Relaxed structures: Hf3CP

In Hf3CP, one C atom in 6 was replaced by B or S. All runs used one cell of 30 atoms, in which the atoms and the lattice relaxed.

B substituting for C in Hf3CP (Cmcm), 1 in 6, relaxed in r2SCAN:
{"group": "C2/m", "cell": {"a": 10.883, "b": 10.275, "c": 8.588, "beta": 90.26}, "sites": [["B", "2a", 0, 0, 0], ["C", "2c", 0, 0, 0.5], ["C", "4g", 0, 0.3351, 0], ["C", "4h", 0, 0.3339, 0.5], ["Hf", "4i", 0.0645, 0, 0.2539], ["Hf", "4i", 0.1332, 0.5, 0.5584], ["Hf", "4i", 0.1333, 0.5, 0.9405], ["Hf", "8j", 0.0639, 0.3343, 0.2507], ["Hf", "8j", 0.133, 0.1675, 0.5577], ["Hf", "8j", 0.1343, 0.1703, 0.9402], ["P", "4i", 0.2475, 0.5, 0.2504], ["P", "8j", 0.2456, 0.1671, 0.2514]]}

B substituting for C in Hf3CP (Cmcm), 1 in 6, relaxed in PBEsol:
{"group": "C2/m", "cell": {"a": 10.766, "b": 10.202, "c": 8.546, "beta": 90.26}, "sites": [["B", "2a", 0, 0, 0], ["C", "2c", 0, 0, 0.5], ["C", "4g", 0, 0.3351, 0], ["C", "4h", 0, 0.3338, 0.5], ["Hf", "4i", 0.0641, 0, 0.2539], ["Hf", "4i", 0.1334, 0.5, 0.558], ["Hf", "4i", 0.1337, 0.5, 0.9406], ["Hf", "8j", 0.0635, 0.3345, 0.2505], ["Hf", "8j", 0.1332, 0.1674, 0.5574], ["Hf", "8j", 0.1349, 0.1708, 0.9407], ["P", "4i", 0.2489, 0.5, 0.25], ["P", "8j", 0.2464, 0.1671, 0.2515]]}

S substituting for C in Hf3CP (Cmcm), 1 in 6, relaxed in r2SCAN:
{"group": "C2/m", "cell": {"a": 11.007, "b": 10.304, "c": 8.583, "beta": 90.14}, "sites": [["C", "2c", 0, 0, 0.5], ["C", "4g", 0, 0.3349, 0], ["C", "4h", 0, 0.3339, 0.5], ["Hf", "4i", 0.0693, 0, 0.7354], ["Hf", "4i", 0.1326, 0.5, 0.4416], ["Hf", "4i", 0.1329, 0.5, 0.0601], ["Hf", "8j", 0.065, 0.3362, 0.7493], ["Hf", "8j", 0.133, 0.1684, 0.4401], ["Hf", "8j", 0.1389, 0.1786, 0.0622], ["P", "4i", 0.246, 0.5, 0.7474], ["P", "8j", 0.2435, 0.1663, 0.7455], ["S", "2a", 0, 0, 0]]}

S substituting for C in Hf3CP (Cmcm), 1 in 6, relaxed in PBEsol:
{"group": "C2/m", "cell": {"a": 10.889, "b": 10.229, "c": 8.543, "beta": 90.18}, "sites": [["C", "2c", 0, 0, 0.5], ["C", "4g", 0, 0.3352, 0], ["C", "4h", 0, 0.3338, 0.5], ["Hf", "4i", 0.0688, 0, 0.7361], ["Hf", "4i", 0.1328, 0.5, 0.4421], ["Hf", "4i", 0.1334, 0.5, 0.0599], ["Hf", "8j", 0.0646, 0.3359, 0.7494], ["Hf", "8j", 0.133, 0.1681, 0.4405], ["Hf", "8j", 0.1388, 0.1782, 0.0618], ["P", "4i", 0.2471, 0.5, 0.7478], ["P", "8j", 0.2448, 0.1663, 0.7453], ["S", "2a", 0, 0, 0]]}
